Relaxed structures: P63/mmc Ti2AlN(0001) on C2/m Ni3Sn4(100)

8 cells of Ti2AlN(0001) on 3 of Ni3Sn4(100), with [1-100] along [001]; the film is strained by +1.9% and +0.9% in the plane and −0.7% along its normal. The learned potential PET-MAD placed the film on the substrate, for up to three pairs of terminations. DFT then relaxed up to 6 Å on each side of the interface, with the rest of the substrate held and the rest of the film rigid, and the same atoms of each slab alone.

The interface (16 Al, 16 N, 18 Ni, 24 Sn and 32 Ti atoms), relaxed in r2SCAN+rVV10:
106
Lattice="0 5.2005 0 -12.1219 0 0 0 0 38.4" pbc="T T F"
Sn -10.104 0.593 7.45
Sn -6.063 0.593 7.45
Sn -2.023 0.593 7.45
Sn -8.085 3.583 8.385
Sn -4.044 3.583 8.385
Sn -0.004 3.583 8.385
Ni -8.085 1.033 9.168
Ni -4.044 1.033 9.168
Ni -0.004 1.033 9.168
Ni -10.102 4.712 9.902
Ni -6.061 4.712 9.902
Ni -2.021 4.712 9.902
Sn -10.104 2.146 10.348
Sn -6.064 2.146 10.348
Sn -2.023 2.146 10.348
Sn -8.082 4.986 11.517
Sn -4.042 4.986 11.517
Sn -0.001 4.986 11.517
Ni -10.102 3.622 12.394
Ni -6.062 3.622 12.394
Ni -2.021 3.622 12.394
Sn -12.113 2.217 13.234
Sn -8.085 2.218 13.246
Sn -4.046 2.216 13.2
Sn -10.09 5.136 14.364
Sn -6.132 5.174 14.427
Sn -1.958 5.18 14.414
Ni -10.096 2.51 14.934
Ni -6.095 2.598 14.897
Ni -1.995 2.598 14.875
Ni -4.044 1.164 15.588
Ni -12.085 1.01 15.687
Ni -8.112 0.996 15.727
Sn -4.034 3.795 16.114
Sn -11.994 3.587 16.257
Sn -8.234 3.575 16.301
Sn -10.114 1.245 17.435
Sn -5.955 1.915 17.397
Sn -2.094 1.909 17.377
Ni -4.001 0.218 17.971
Ni -7.282 5.055 17.964
Ni -0.63 5.134 17.968
Ti -3.972 3.269 19.64
Ti -10.024 3.303 19.749
Ti -2.451 0.649 19.808
Ti -11.566 0.708 19.804
Ti -8.49 0.707 19.771
Ti -5.486 0.652 19.816
Ti -7.022 3.318 19.781
Ti -0.915 3.319 19.756
N -10.025 1.603 20.948
N -7.008 1.568 20.933
N -3.967 1.559 20.914
N -0.932 1.572 20.93
N -5.482 4.127 20.882
N -2.454 4.125 20.871
N -11.529 4.174 20.908
N -8.528 4.181 20.911
Ti -11.544 2.449 22.073
Ti -8.515 2.447 22.074
Ti -5.473 2.427 22.058
Ti -2.46 2.428 22.054
Ti -10.027 5.041 22.066
Ti -7.002 5.028 22.078
Ti -3.966 5 22.061
Ti -0.937 5.024 22.078
Al -11.543 0.686 24.286
Al -8.513 0.686 24.286
Al -5.482 0.686 24.286
Al -2.452 0.686 24.286
Al -10.028 3.286 24.286
Al -6.998 3.286 24.286
Al -3.967 3.286 24.286
Al -0.937 3.286 24.286
Ti -11.545 2.422 26.482
Ti -8.514 2.422 26.482
Ti -5.484 2.422 26.482
Ti -2.454 2.422 26.482
Ti -10.03 5.022 26.482
Ti -6.999 5.022 26.482
Ti -3.969 5.022 26.482
Ti -0.938 5.022 26.482
N -10.03 1.555 27.623
N -6.999 1.555 27.623
N -3.969 1.555 27.623
N -0.939 1.555 27.623
N -11.545 4.156 27.623
N -8.515 4.156 27.623
N -5.484 4.156 27.623
N -2.454 4.156 27.623
Ti -11.544 0.691 28.783
Ti -8.514 0.691 28.783
Ti -5.483 0.691 28.783
Ti -2.453 0.691 28.783
Ti -10.029 3.291 28.783
Ti -6.999 3.291 28.783
Ti -3.968 3.291 28.783
Ti -0.938 3.291 28.783
Al -11.542 2.433 31.001
Al -8.511 2.433 31.001
Al -5.481 2.433 31.001
Al -2.451 2.433 31.001
Al -10.027 5.034 31.001
Al -6.996 5.034 31.001
Al -3.966 5.034 31.001
Al -0.935 5.034 31.001

The strained slab of P63/mmc Ti2AlN(0001) alone (16 Al, 16 N and 32 Ti atoms), relaxed in r2SCAN+rVV10:
64
Lattice="0 5.2005 0 -12.1219 0 0 0 0 25.6" pbc="T T F"
Ti -11.54 0.703 7.189
Ti -8.509 0.703 7.189
Ti -5.478 0.703 7.189
Ti -2.448 0.703 7.189
Ti -10.024 3.303 7.189
Ti -6.994 3.303 7.189
Ti -3.964 3.303 7.189
Ti -0.933 3.303 7.189
N -10.024 1.572 8.3
N -6.994 1.572 8.3
N -3.963 1.572 8.3
N -0.933 1.572 8.299
N -11.54 4.172 8.3
N -8.509 4.172 8.3
N -5.479 4.172 8.3
N -2.448 4.172 8.3
Ti -11.54 2.44 9.453
Ti -8.509 2.44 9.453
Ti -5.479 2.44 9.453
Ti -2.448 2.44 9.453
Ti -10.024 5.04 9.453
Ti -6.994 5.04 9.453
Ti -3.963 5.04 9.453
Ti -0.933 5.04 9.453
Al -11.539 0.696 11.681
Al -8.509 0.696 11.681
Al -5.478 0.696 11.681
Al -2.448 0.696 11.681
Al -10.024 3.296 11.681
Al -6.994 3.296 11.681
Al -3.963 3.296 11.681
Al -0.933 3.296 11.681
Ti -11.541 2.432 13.877
Ti -8.511 2.432 13.877
Ti -5.48 2.432 13.877
Ti -2.45 2.432 13.877
Ti -10.026 5.032 13.877
Ti -6.995 5.032 13.877
Ti -3.965 5.032 13.877
Ti -0.934 5.032 13.877
N -10.026 1.566 15.018
N -6.995 1.566 15.018
N -3.965 1.566 15.018
N -0.934 1.566 15.018
N -11.541 4.166 15.018
N -8.511 4.166 15.018
N -5.48 4.166 15.018
N -2.45 4.166 15.018
Ti -11.54 0.701 16.178
Ti -8.51 0.701 16.178
Ti -5.479 0.701 16.178
Ti -2.449 0.701 16.178
Ti -10.025 3.302 16.178
Ti -6.995 3.302 16.178
Ti -3.964 3.302 16.178
Ti -0.934 3.302 16.178
Al -11.538 2.443 18.395
Al -8.508 2.443 18.395
Al -5.477 2.443 18.395
Al -2.447 2.443 18.395
Al -10.023 5.044 18.395
Al -6.992 5.044 18.395
Al -3.962 5.044 18.395
Al -0.931 5.044 18.395

The interface (16 Al, 16 N, 18 Ni, 24 Sn and 32 Ti atoms), relaxed in r2SCAN+rVV10:
106
Lattice="0 5.2005 0 -12.1219 0 0 0 0 38.4" pbc="T T F"
Sn -10.103 3.26 7.407
Sn -6.062 3.26 7.407
Sn -2.022 3.26 7.407
Ni -8.083 2.052 8.324
Ni -4.043 2.052 8.324
Ni -0.002 2.052 8.324
Sn -10.102 0.588 8.989
Sn -6.061 0.588 8.989
Sn -2.021 0.588 8.989
Sn -8.082 3.597 10.204
Sn -4.042 3.597 10.204
Sn -0.001 3.597 10.204
Ni -8.083 0.982 10.749
Ni -4.043 0.982 10.749
Ni -0.002 0.982 10.749
Ni -10.102 4.711 11.518
Ni -6.062 4.711 11.518
Ni -2.021 4.711 11.518
Sn -10.105 2.104 12.032
Sn -6.064 2.104 12.032
Sn -2.023 2.104 12.032
Sn -8.083 4.979 13.159
Sn -4.035 4.995 13.203
Sn -0.01 4.995 13.203
Ni -10.12 3.624 14.035
Ni -6.048 3.623 14.034
Ni -2.024 3.633 14.105
Sn -8.086 2.189 14.749
Sn -3.978 2.179 14.913
Sn -0.069 2.18 14.91
Sn -10.054 5.161 16.104
Sn -6.12 5.16 16.096
Sn -2.026 5.145 16.268
Ni -10.065 2.463 16.355
Ni -6.11 2.462 16.355
Ni -12.077 0.895 17.632
Ni -8.08 0.894 17.625
Ni -4.103 0.897 17.627
Sn -11.91 3.522 17.691
Sn -8.088 3.467 17.651
Sn -4.268 3.526 17.691
Ni -2.031 2.276 17.856
Ti -2.041 4.961 19.631
Ti -9.653 2.331 19.73
Ti -6.55 2.331 19.735
Ti -3.527 2.297 19.927
Ti -0.553 2.298 19.925
Ti -11.143 4.986 19.88
Ti -8.101 5.005 19.889
Ti -5.061 4.985 19.876
N -9.619 4.072 20.945
N -6.585 4.073 20.946
N -2.04 1.441 21.006
N -11.125 1.49 20.997
N -8.101 1.525 20.96
N -5.077 1.489 20.996
N -3.554 4.087 20.968
N -0.528 4.087 20.968
Ti -9.614 0.632 22.12
Ti -6.589 0.631 22.12
Ti -3.541 0.592 22.131
Ti -0.541 0.592 22.131
Ti -11.117 3.214 22.124
Ti -8.102 3.217 22.091
Ti -5.086 3.215 22.124
Ti -2.041 3.239 22.126
Al -9.616 2.362 24.346
Al -6.586 2.362 24.346
Al -3.555 2.362 24.346
Al -0.525 2.362 24.346
Al -11.132 4.962 24.346
Al -8.101 4.962 24.346
Al -5.071 4.962 24.346
Al -2.04 4.962 24.346
Ti -9.618 0.626 26.542
Ti -6.588 0.626 26.542
Ti -3.557 0.626 26.542
Ti -0.527 0.626 26.542
Ti -11.133 3.226 26.542
Ti -8.103 3.226 26.542
Ti -5.072 3.226 26.542
Ti -2.042 3.226 26.542
N -11.133 1.492 27.683
N -8.103 1.492 27.683
N -5.072 1.492 27.683
N -2.042 1.492 27.683
N -9.618 4.093 27.683
N -6.588 4.093 27.683
N -3.557 4.093 27.683
N -0.527 4.093 27.683
Ti -9.617 2.357 28.843
Ti -6.587 2.357 28.843
Ti -3.556 2.357 28.843
Ti -0.526 2.357 28.843
Ti -11.133 4.957 28.843
Ti -8.102 4.957 28.843
Ti -5.072 4.957 28.843
Ti -2.041 4.957 28.843
Al -9.615 0.615 31.061
Al -6.585 0.615 31.061
Al -3.554 0.615 31.061
Al -0.524 0.615 31.061
Al -11.13 3.215 31.061
Al -8.1 3.215 31.061
Al -5.069 3.215 31.061
Al -2.039 3.215 31.061

The interface (16 Al, 16 N, 18 Ni, 24 Sn and 32 Ti atoms), relaxed in r2SCAN+rVV10:
106
Lattice="0 5.2005 0 -12.1219 0 0 0 0 38.4" pbc="T T F"
Sn -8.084 3.753 7.467
Sn -4.043 3.753 7.467
Sn -0.003 3.753 7.467
Ni -8.081 1.063 8.251
Ni -4.041 1.063 8.251
Ni 0 1.063 8.251
Ni -10.104 4.776 8.923
Ni -6.063 4.776 8.923
Ni -2.022 4.776 8.923
Sn -10.104 2.205 9.218
Sn -6.063 2.205 9.218
Sn -2.022 2.205 9.218
Sn -8.082 4.99 10.537
Sn -4.041 4.99 10.537
Sn -0.001 4.99 10.537
Ni -10.101 3.611 11.371
Ni -6.061 3.611 11.371
Ni -2.02 3.611 11.371
Sn -8.081 2.22 12.178
Sn -4.041 2.22 12.178
Sn 0 2.22 12.178
Sn -10.102 5.17 13.34
Sn -6.018 5.13 13.378
Sn -2.063 5.13 13.378
Ni -10.102 2.544 13.836
Ni -6.03 2.497 13.852
Ni -2.051 2.497 13.852
Ni -8.045 1.066 14.702
Ni -0.036 1.066 14.703
Ni -4.04 1.005 14.818
Sn -8.053 3.697 15.142
Sn -0.028 3.697 15.142
Sn -4.04 3.583 15.279
Sn -10.101 1.364 16.243
Sn -5.977 1.084 16.478
Sn -2.104 1.083 16.48
Ni -12.033 0.189 17.416
Ni -8.17 0.187 17.414
Sn -10.101 3.785 17.649
Ni -4.04 4.798 17.643
Sn -6.436 3.548 17.68
Sn -1.643 3.548 17.68
Ti -10.101 1.654 19.62
Ti -7.045 1.702 19.772
Ti -4.04 1.744 19.752
Ti -1.035 1.702 19.773
Ti -11.687 4.333 19.813
Ti -8.515 4.333 19.813
Ti -5.488 4.42 19.95
Ti -2.592 4.42 19.949
N -11.623 2.566 20.861
N -8.579 2.566 20.861
N -5.545 2.624 20.947
N -2.535 2.624 20.947
N -10.101 5.171 20.873
N -7.056 0.009 20.973
N -1.024 0.009 20.973
N -4.04 0.077 21.06
Ti -11.595 0.868 22.049
Ti -8.607 0.868 22.049
Ti -10.101 3.436 22.028
Ti -5.566 0.911 22.134
Ti -2.514 0.911 22.134
Ti -7.078 3.458 22.098
Ti -4.04 3.462 22.136
Ti -1.002 3.458 22.098
Al -10.1 1.728 24.317
Al -7.07 1.728 24.317
Al -4.04 1.728 24.317
Al -1.009 1.728 24.317
Al -11.616 4.329 24.317
Al -8.585 4.329 24.317
Al -5.555 4.329 24.317
Al -2.524 4.329 24.317
Ti -11.617 0.864 26.513
Ti -8.587 0.864 26.513
Ti -5.556 0.864 26.513
Ti -2.526 0.864 26.513
Ti -10.102 3.465 26.513
Ti -7.072 3.465 26.513
Ti -4.041 3.465 26.513
Ti -1.011 3.465 26.513
N -11.617 2.598 27.654
N -8.587 2.598 27.654
N -5.556 2.598 27.654
N -2.526 2.598 27.654
N -10.102 5.198 27.654
N -7.072 5.198 27.654
N -4.041 5.198 27.654
N -1.011 5.198 27.654
Ti -10.101 1.734 28.814
Ti -7.071 1.734 28.814
Ti -4.04 1.734 28.814
Ti -1.01 1.734 28.814
Ti -11.617 4.334 28.814
Ti -8.586 4.334 28.814
Ti -5.556 4.334 28.814
Ti -2.525 4.334 28.814
Al -11.614 0.876 31.032
Al -8.584 0.876 31.032
Al -5.553 0.876 31.032
Al -2.523 0.876 31.032
Al -10.099 3.476 31.032
Al -7.069 3.476 31.032
Al -4.038 3.476 31.032
Al -1.008 3.476 31.032
